Relaxed structures from a DFT study of HBr adsorbed on bare Ir(111)

They can include metastable forms and reference structures, such as a clean host or a free molecule. Learned potentials proposed many of the starting structures, and made any amorphous part.

A slab (BrHIr64), relaxed in r2SCAN+rVV10 with the first 32 atoms held:
66
Lattice="10.8437 0 0 -5.4218 9.3909 0 0 0 24" pbc="T T F"
Ir 0 1.565 5
Ir 2.711 1.565 5
Ir 5.422 1.565 5
Ir 8.133 1.565 5
Ir -1.355 3.913 5
Ir 1.355 3.913 5
Ir 4.066 3.913 5
Ir 6.777 3.913 5
Ir -2.711 6.261 5
Ir 0 6.261 5
Ir 2.711 6.261 5
Ir 5.422 6.261 5
Ir -4.066 8.608 5
Ir -1.355 8.608 5
Ir 1.355 8.608 5
Ir 4.066 8.608 5
Ir 1.355 0.783 7.213
Ir 4.066 0.783 7.213
Ir 6.777 0.783 7.213
Ir 9.488 0.783 7.213
Ir 0 3.13 7.213
Ir 2.711 3.13 7.213
Ir 5.422 3.13 7.213
Ir 8.133 3.13 7.213
Ir -1.355 5.478 7.213
Ir 1.355 5.478 7.213
Ir 4.066 5.478 7.213
Ir 6.777 5.478 7.213
Ir -2.711 7.826 7.213
Ir 0 7.826 7.213
Ir 2.711 7.826 7.213
Ir 5.422 7.826 7.213
Ir 0.005 0 9.386
Ir 4.071 2.346 9.388
Ir -1.347 2.353 9.393
Ir 1.36 2.351 9.392
Ir 6.783 2.367 9.416
Ir -2.704 4.696 9.396
Ir 0.005 4.701 9.401
Ir 2.711 4.692 9.387
Ir 5.429 4.693 9.395
Ir -4.055 7.036 9.4
Ir -1.359 7.024 9.431
Ir 1.354 7.035 9.396
Ir 4.086 7.025 9.422
Ir -2.704 9.382 9.392
Ir 0.005 9.382 9.384
Ir 2.711 9.38 9.388
Ir 8.143 1.546 11.562
Ir 0.002 1.56 11.565
Ir 2.717 1.562 11.563
Ir 5.42 1.554 11.559
Ir -1.325 3.882 11.557
Ir 1.365 3.902 11.564
Ir 4.038 3.891 11.559
Ir 6.782 3.857 11.589
Ir -2.68 6.283 11.586
Ir 0.02 6.26 11.646
Ir 2.711 6.257 11.562
Ir 5.377 6.286 11.593
Ir -4.068 8.646 11.559
Ir -1.351 8.629 11.561
Ir 1.356 8.618 11.558
Ir 4.062 8.62 11.561
H 0.002 6.274 13.233
Br 6.783 5.475 13.62

A slab (BrHIr64), relaxed in r2SCAN+rVV10 with the first 32 atoms held:
66
Lattice="10.8437 0 0 -5.4218 9.3909 0 0 0 24" pbc="T T F"
Ir 0 1.565 5
Ir 2.711 1.565 5
Ir 5.422 1.565 5
Ir 8.133 1.565 5
Ir -1.355 3.913 5
Ir 1.355 3.913 5
Ir 4.066 3.913 5
Ir 6.777 3.913 5
Ir -2.711 6.261 5
Ir 0 6.261 5
Ir 2.711 6.261 5
Ir 5.422 6.261 5
Ir -4.066 8.608 5
Ir -1.355 8.608 5
Ir 1.355 8.608 5
Ir 4.066 8.608 5
Ir 1.355 0.783 7.213
Ir 4.066 0.783 7.213
Ir 6.777 0.783 7.213
Ir 9.488 0.783 7.213
Ir 0 3.13 7.213
Ir 2.711 3.13 7.213
Ir 5.422 3.13 7.213
Ir 8.133 3.13 7.213
Ir -1.355 5.478 7.213
Ir 1.355 5.478 7.213
Ir 4.066 5.478 7.213
Ir 6.777 5.478 7.213
Ir -2.711 7.826 7.213
Ir 0 7.826 7.213
Ir 2.711 7.826 7.213
Ir 5.422 7.826 7.213
Ir 2.716 0 9.386
Ir 6.782 2.346 9.388
Ir -1.349 2.367 9.416
Ir 1.364 2.353 9.393
Ir 4.071 2.351 9.392
Ir -2.703 4.694 9.395
Ir 0.007 4.696 9.396
Ir 2.716 4.701 9.401
Ir 5.422 4.692 9.387
Ir -4.047 7.025 9.422
Ir -1.344 7.036 9.4
Ir 1.352 7.024 9.431
Ir 4.065 7.036 9.396
Ir 0.008 9.382 9.392
Ir 2.716 9.383 9.384
Ir 5.422 9.38 9.388
Ir 0.01 1.546 11.562
Ir 2.714 1.56 11.565
Ir 5.428 1.562 11.563
Ir 8.132 1.554 11.559
Ir -1.35 3.857 11.59
Ir 1.386 3.882 11.558
Ir 4.077 3.902 11.563
Ir 6.75 3.892 11.559
Ir -2.755 6.287 11.594
Ir 0.031 6.283 11.586
Ir 2.731 6.26 11.646
Ir 5.423 6.256 11.561
Ir -4.071 8.62 11.561
Ir -1.356 8.646 11.56
Ir 1.36 8.628 11.561
Ir 4.068 8.617 11.558
H 2.708 6.265 13.233
Br -1.348 5.478 13.621

A slab (BrHIr64), relaxed in r2SCAN+rVV10 with the first 32 atoms held:
66
Lattice="10.8437 0 0 -5.4218 9.3909 0 0 0 24" pbc="T T F"
Ir 0 1.565 5
Ir 2.711 1.565 5
Ir 5.422 1.565 5
Ir 8.133 1.565 5
Ir -1.355 3.913 5
Ir 1.355 3.913 5
Ir 4.066 3.913 5
Ir 6.777 3.913 5
Ir -2.711 6.261 5
Ir 0 6.261 5
Ir 2.711 6.261 5
Ir 5.422 6.261 5
Ir -4.066 8.608 5
Ir -1.355 8.608 5
Ir 1.355 8.608 5
Ir 4.066 8.608 5
Ir 1.355 0.783 7.213
Ir 4.066 0.783 7.213
Ir 6.777 0.783 7.213
Ir 9.488 0.783 7.213
Ir 0 3.13 7.213
Ir 2.711 3.13 7.213
Ir 5.422 3.13 7.213
Ir 8.133 3.13 7.213
Ir -1.355 5.478 7.213
Ir 1.355 5.478 7.213
Ir 4.066 5.478 7.213
Ir 6.777 5.478 7.213
Ir -2.711 7.826 7.213
Ir 0 7.826 7.213
Ir 2.711 7.826 7.213
Ir 5.422 7.826 7.213
Ir 1.361 2.344 9.386
Ir 4.073 2.346 9.386
Ir 6.783 2.35 9.392
Ir -1.351 2.352 9.388
Ir -2.706 4.7 9.398
Ir 0.002 4.718 9.417
Ir 2.715 4.694 9.389
Ir 5.432 4.694 9.388
Ir -4.058 7.036 9.396
Ir -1.359 7.036 9.412
Ir 1.354 7.041 9.398
Ir 4.076 7.037 9.395
Ir -5.409 9.384 9.391
Ir -2.684 9.371 9.418
Ir 0.003 9.383 9.396
Ir 2.697 9.376 9.415
Ir 0 1.565 11.56
Ir 2.707 1.578 11.56
Ir 5.425 1.6 11.559
Ir 8.144 1.572 11.561
Ir -1.349 3.889 11.561
Ir 1.366 3.895 11.562
Ir 4.068 3.907 11.562
Ir 6.777 3.902 11.56
Ir -2.737 6.24 11.636
Ir 0.013 6.208 11.591
Ir 2.748 6.237 11.558
Ir 5.414 6.256 11.562
Ir -4.082 8.619 11.562
Ir -1.395 8.64 11.593
Ir 1.407 8.631 11.59
Ir 4.085 8.611 11.563
H -2.777 6.235 13.222
Br 0.031 7.835 13.615

A slab (BrHIr64), relaxed in rev-vdW-DF2 with the first 32 atoms held:
66
Lattice="10.9141 0 0 -5.4571 9.4519 0 0 0 24.156" pbc="T T F"
Ir 0 1.575 5.033
Ir 2.729 1.575 5.033
Ir 5.457 1.575 5.033
Ir 8.186 1.575 5.033
Ir -1.364 3.938 5.033
Ir 1.364 3.938 5.033
Ir 4.092 3.938 5.033
Ir 6.821 3.938 5.033
Ir -2.729 6.302 5.033
Ir 0 6.302 5.033
Ir 2.729 6.302 5.033
Ir 5.457 6.302 5.033
Ir -4.092 8.664 5.033
Ir -1.364 8.664 5.033
Ir 1.364 8.664 5.033
Ir 4.092 8.664 5.033
Ir 1.364 0.788 7.26
Ir 4.092 0.788 7.26
Ir 6.821 0.788 7.26
Ir 9.55 0.788 7.26
Ir 0 3.15 7.26
Ir 2.729 3.15 7.26
Ir 5.457 3.15 7.26
Ir 8.186 3.15 7.26
Ir -1.364 5.514 7.26
Ir 1.364 5.514 7.26
Ir 4.092 5.514 7.26
Ir 6.821 5.514 7.26
Ir -2.729 7.877 7.26
Ir 0 7.877 7.26
Ir 2.729 7.877 7.26
Ir 5.457 7.877 7.26
Ir -1.359 2.36 9.449
Ir 1.369 2.361 9.45
Ir 4.098 7.086 9.449
Ir 2.734 9.448 9.449
Ir 4.099 2.361 9.453
Ir 6.826 2.36 9.453
Ir -2.721 4.724 9.452
Ir 0.005 4.73 9.471
Ir 2.731 4.724 9.452
Ir 5.462 4.722 9.452
Ir -4.087 7.085 9.451
Ir -1.354 7.083 9.469
Ir 1.364 7.083 9.469
Ir -5.452 9.448 9.451
Ir -2.723 9.448 9.451
Ir 0.005 9.446 9.452
Ir 0.003 1.572 11.639
Ir 2.732 1.572 11.638
Ir 5.462 1.574 11.64
Ir 8.19 1.572 11.639
Ir -1.373 3.921 11.633
Ir 1.381 3.919 11.635
Ir 4.097 3.936 11.641
Ir 6.824 3.934 11.64
Ir -2.744 6.295 11.639
Ir 2.753 6.296 11.636
Ir 5.461 6.299 11.638
Ir -4.09 8.662 11.639
Ir -1.367 8.681 11.636
Ir 1.374 8.678 11.633
Ir 4.097 8.662 11.64
Ir 0.006 6.297 11.695
Br -0.06 6.291 14.377
H 1.37 6.368 14.606

A slab (BrHIr64), relaxed in vdW-DF2 with the first 32 atoms held:
66
Lattice="11.2731 0 0 -5.6365 9.7628 0 0 0 24.9504" pbc="T T F"
Ir 0 1.627 5.198
Ir 2.818 1.627 5.198
Ir 5.637 1.627 5.198
Ir 8.455 1.627 5.198
Ir -1.409 4.068 5.198
Ir 1.409 4.068 5.198
Ir 4.227 4.068 5.198
Ir 7.045 4.068 5.198
Ir -2.818 6.509 5.198
Ir 0 6.509 5.198
Ir 2.818 6.509 5.198
Ir 5.637 6.509 5.198
Ir -4.227 8.949 5.198
Ir -1.409 8.949 5.198
Ir 1.409 8.949 5.198
Ir 4.227 8.949 5.198
Ir 1.409 0.814 7.499
Ir 4.227 0.814 7.499
Ir 7.045 0.814 7.499
Ir 9.864 0.814 7.499
Ir 0 3.254 7.499
Ir 2.818 3.254 7.499
Ir 5.637 3.254 7.499
Ir 8.455 3.254 7.499
Ir -1.409 5.695 7.499
Ir 1.409 5.695 7.499
Ir 4.227 5.695 7.499
Ir 7.045 5.695 7.499
Ir -2.818 8.136 7.499
Ir 0 8.136 7.499
Ir 2.818 8.136 7.499
Ir 5.637 8.136 7.499
Ir 0.001 -0.001 9.759
Ir 2.818 0 9.758
Ir 8.457 0 9.757
Ir -1.408 2.439 9.758
Ir 1.41 2.44 9.758
Ir 4.229 2.441 9.76
Ir 7.046 2.441 9.76
Ir -2.817 4.881 9.759
Ir 0.001 4.883 9.766
Ir 2.818 4.882 9.759
Ir 5.637 4.88 9.759
Ir -4.227 7.322 9.758
Ir -1.406 7.321 9.765
Ir 1.408 7.321 9.765
Ir 4.229 7.322 9.757
Ir 0.001 9.762 9.759
Ir 0.001 1.627 12.022
Ir 2.819 1.626 12.021
Ir 5.638 1.627 12.022
Ir 8.456 1.626 12.022
Ir -1.414 4.062 12.019
Ir 1.415 4.061 12.019
Ir 4.228 4.068 12.023
Ir 7.046 4.067 12.022
Ir -2.825 6.506 12.02
Ir 0 6.508 12.04
Ir 2.828 6.507 12.019
Ir 5.637 6.509 12.021
Ir -4.226 8.948 12.021
Ir 4.228 8.948 12.022
Ir -1.41 8.956 12.019
Ir 1.412 8.956 12.019
Br 0.039 6.53 15.415
H 1.354 7.116 15.386

A slab (BrHIr64), relaxed in RPBE with the first 32 atoms held:
66
Lattice="10.9911 0 0 -5.4956 9.5186 0 0 0 24.3264" pbc="T T F"
Ir 0 1.586 5.068
Ir 2.748 1.586 5.068
Ir 5.496 1.586 5.068
Ir 8.244 1.586 5.068
Ir -1.373 3.966 5.068
Ir 1.373 3.966 5.068
Ir 4.121 3.966 5.068
Ir 6.869 3.966 5.068
Ir -2.748 6.346 5.068
Ir 0 6.346 5.068
Ir 2.748 6.346 5.068
Ir 5.496 6.346 5.068
Ir -4.121 8.725 5.068
Ir -1.373 8.725 5.068
Ir 1.373 8.725 5.068
Ir 4.121 8.725 5.068
Ir 1.373 0.794 7.311
Ir 4.121 0.794 7.311
Ir 6.869 0.794 7.311
Ir 9.617 0.794 7.311
Ir 0 3.173 7.311
Ir 2.748 3.173 7.311
Ir 5.496 3.173 7.311
Ir 8.244 3.173 7.311
Ir -1.373 5.553 7.311
Ir 1.373 5.553 7.311
Ir 4.121 5.553 7.311
Ir 6.869 5.553 7.311
Ir -2.748 7.932 7.311
Ir 0 7.932 7.311
Ir 2.748 7.932 7.311
Ir 5.496 7.932 7.311
Ir -1.369 2.377 9.518
Ir 1.379 2.377 9.517
Ir 4.127 2.377 9.518
Ir 6.874 2.377 9.518
Ir -2.743 4.757 9.517
Ir 0.005 4.756 9.518
Ir 2.753 4.756 9.517
Ir 5.5 4.756 9.517
Ir -4.117 7.136 9.518
Ir -1.369 7.136 9.517
Ir 1.379 7.136 9.517
Ir 4.126 7.136 9.518
Ir -5.491 9.516 9.518
Ir -2.743 9.516 9.518
Ir 0.005 9.516 9.517
Ir 2.752 9.516 9.518
Ir 0.004 1.584 11.719
Ir 2.752 1.584 11.718
Ir 5.5 1.584 11.718
Ir 8.247 1.584 11.718
Ir -1.37 3.964 11.719
Ir 1.378 3.964 11.719
Ir 4.126 3.964 11.718
Ir 6.873 3.964 11.718
Ir -2.744 6.344 11.718
Ir 0.003 6.344 11.719
Ir 2.752 6.344 11.719
Ir 5.499 6.344 11.718
Ir -4.118 8.723 11.718
Ir -1.37 8.723 11.718
Ir 1.378 8.723 11.718
Ir 4.126 8.723 11.718
H 0.556 5.136 14.984
Br 0.425 5.106 16.413

A slab (BrHIr64), relaxed in rev-vdW-DF2 with the first 32 atoms held:
66
Lattice="10.9141 0 0 -5.4571 9.4519 0 0 0 24.156" pbc="T T F"
Ir 0 1.575 5.033
Ir 2.729 1.575 5.033
Ir 5.457 1.575 5.033
Ir 8.186 1.575 5.033
Ir -1.364 3.938 5.033
Ir 1.364 3.938 5.033
Ir 4.092 3.938 5.033
Ir 6.821 3.938 5.033
Ir -2.729 6.302 5.033
Ir 0 6.302 5.033
Ir 2.729 6.302 5.033
Ir 5.457 6.302 5.033
Ir -4.092 8.664 5.033
Ir -1.364 8.664 5.033
Ir 1.364 8.664 5.033
Ir 4.092 8.664 5.033
Ir 1.364 0.788 7.26
Ir 4.092 0.788 7.26
Ir 6.821 0.788 7.26
Ir 9.55 0.788 7.26
Ir 0 3.15 7.26
Ir 2.729 3.15 7.26
Ir 5.457 3.15 7.26
Ir 8.186 3.15 7.26
Ir -1.364 5.514 7.26
Ir 1.364 5.514 7.26
Ir 4.092 5.514 7.26
Ir 6.821 5.514 7.26
Ir -2.729 7.877 7.26
Ir 0 7.877 7.26
Ir 2.729 7.877 7.26
Ir 5.457 7.877 7.26
Ir -1.36 2.367 9.448
Ir 1.369 2.36 9.446
Ir 4.098 2.362 9.447
Ir 2.732 4.725 9.45
Ir 6.827 2.365 9.452
Ir -2.724 4.731 9.459
Ir 0.002 4.748 9.477
Ir 5.466 4.725 9.45
Ir -4.086 7.083 9.458
Ir -1.368 7.082 9.474
Ir 1.362 7.087 9.46
Ir 4.102 7.084 9.455
Ir -5.446 9.446 9.451
Ir -2.703 9.434 9.478
Ir 0.002 9.444 9.458
Ir 2.714 9.438 9.475
Ir 0 1.576 11.636
Ir 2.723 1.589 11.637
Ir 5.46 1.61 11.635
Ir 8.196 1.583 11.637
Ir -1.358 3.915 11.637
Ir 1.375 3.921 11.638
Ir 4.094 3.933 11.638
Ir 6.82 3.928 11.637
Ir 2.765 6.279 11.633
Ir 5.449 6.298 11.639
Ir -4.109 8.677 11.638
Ir 4.111 8.668 11.639
Ir 0.013 6.247 11.665
Ir -2.755 6.282 11.706
Ir -1.405 8.698 11.666
Ir 1.417 8.689 11.663
H -2.817 6.271 13.307
Br 0.032 7.887 13.705

A slab (BrHIr64), relaxed in vdW-DF2 with the first 32 atoms held:
66
Lattice="11.2731 0 0 -5.6365 9.7628 0 0 0 24.9504" pbc="T T F"
Ir 0 1.627 5.198
Ir 2.818 1.627 5.198
Ir 5.637 1.627 5.198
Ir 8.455 1.627 5.198
Ir -1.409 4.068 5.198
Ir 1.409 4.068 5.198
Ir 4.227 4.068 5.198
Ir 7.045 4.068 5.198
Ir -2.818 6.509 5.198
Ir 0 6.509 5.198
Ir 2.818 6.509 5.198
Ir 5.637 6.509 5.198
Ir -4.227 8.949 5.198
Ir -1.409 8.949 5.198
Ir 1.409 8.949 5.198
Ir 4.227 8.949 5.198
Ir 1.409 0.814 7.499
Ir 4.227 0.814 7.499
Ir 7.045 0.814 7.499
Ir 9.864 0.814 7.499
Ir 0 3.254 7.499
Ir 2.818 3.254 7.499
Ir 5.637 3.254 7.499
Ir 8.455 3.254 7.499
Ir -1.409 5.695 7.499
Ir 1.409 5.695 7.499
Ir 4.227 5.695 7.499
Ir 7.045 5.695 7.499
Ir -2.818 8.136 7.499
Ir 0 8.136 7.499
Ir 2.818 8.136 7.499
Ir 5.637 8.136 7.499
Ir 1.411 2.439 9.748
Ir -1.407 2.447 9.752
Ir 4.231 2.441 9.75
Ir 7.05 2.447 9.757
Ir -2.816 4.892 9.765
Ir -0.002 4.915 9.792
Ir 2.82 4.882 9.753
Ir 5.645 4.882 9.755
Ir -4.219 7.314 9.764
Ir -1.419 7.314 9.785
Ir 1.404 7.322 9.768
Ir 4.236 7.318 9.76
Ir -2.788 9.74 9.791
Ir 2.793 9.745 9.79
Ir -5.627 9.757 9.754
Ir -0.001 9.754 9.766
Ir -0.002 1.629 12.014
Ir 2.81 1.647 12.016
Ir 8.465 1.639 12.017
Ir 5.639 1.67 12.012
Ir -1.407 4.042 12.017
Ir 1.421 4.047 12.018
Ir 4.226 4.063 12.018
Ir 7.043 4.057 12.016
Ir 0.013 6.441 12.047
Ir 2.86 6.482 12.011
Ir 5.625 6.508 12.018
Ir -4.251 8.963 12.018
Ir -1.465 8.994 12.045
Ir 1.473 8.982 12.047
Ir 4.248 8.954 12.018
Ir -2.852 6.486 12.118
H -2.888 6.495 13.729
Br 0.064 8.154 14.215

A slab (BrHIr64), relaxed in RPBE with the first 32 atoms held:
66
Lattice="10.9911 0 0 -5.4956 9.5186 0 0 0 24.3264" pbc="T T F"
Ir 0 1.586 5.068
Ir 2.748 1.586 5.068
Ir 5.496 1.586 5.068
Ir 8.244 1.586 5.068
Ir -1.373 3.966 5.068
Ir 1.373 3.966 5.068
Ir 4.121 3.966 5.068
Ir 6.869 3.966 5.068
Ir -2.748 6.346 5.068
Ir 0 6.346 5.068
Ir 2.748 6.346 5.068
Ir 5.496 6.346 5.068
Ir -4.121 8.725 5.068
Ir -1.373 8.725 5.068
Ir 1.373 8.725 5.068
Ir 4.121 8.725 5.068
Ir 1.373 0.794 7.311
Ir 4.121 0.794 7.311
Ir 6.869 0.794 7.311
Ir 9.617 0.794 7.311
Ir 0 3.173 7.311
Ir 2.748 3.173 7.311
Ir 5.496 3.173 7.311
Ir 8.244 3.173 7.311
Ir -1.373 5.553 7.311
Ir 1.373 5.553 7.311
Ir 4.121 5.553 7.311
Ir 6.869 5.553 7.311
Ir -2.748 7.932 7.311
Ir 0 7.932 7.311
Ir 2.748 7.932 7.311
Ir 5.496 7.932 7.311
Ir -1.37 2.384 9.512
Ir 1.378 2.377 9.509
Ir 4.127 2.378 9.51
Ir 6.875 2.382 9.516
Ir -2.744 4.765 9.522
Ir 0.001 4.784 9.543
Ir 2.751 4.758 9.513
Ir 5.505 4.758 9.513
Ir -4.114 7.132 9.521
Ir -1.379 7.132 9.539
Ir 1.37 7.137 9.524
Ir 4.131 7.134 9.518
Ir -5.484 9.512 9.514
Ir -2.72 9.499 9.544
Ir 0.002 9.51 9.523
Ir 2.731 9.503 9.541
Ir -0.001 1.587 11.714
Ir 2.741 1.601 11.714
Ir 5.497 1.623 11.711
Ir 8.254 1.595 11.714
Ir -1.369 3.942 11.715
Ir 1.384 3.948 11.716
Ir 4.122 3.961 11.716
Ir 6.867 3.955 11.714
Ir 0.013 6.292 11.746
Ir 2.785 6.322 11.71
Ir 5.485 6.342 11.716
Ir -4.139 8.738 11.716
Ir 4.14 8.729 11.716
Ir -1.416 8.759 11.747
Ir 1.426 8.751 11.745
Ir -2.777 6.325 11.791
H -2.831 6.313 13.388
Br 0.037 7.946 13.816
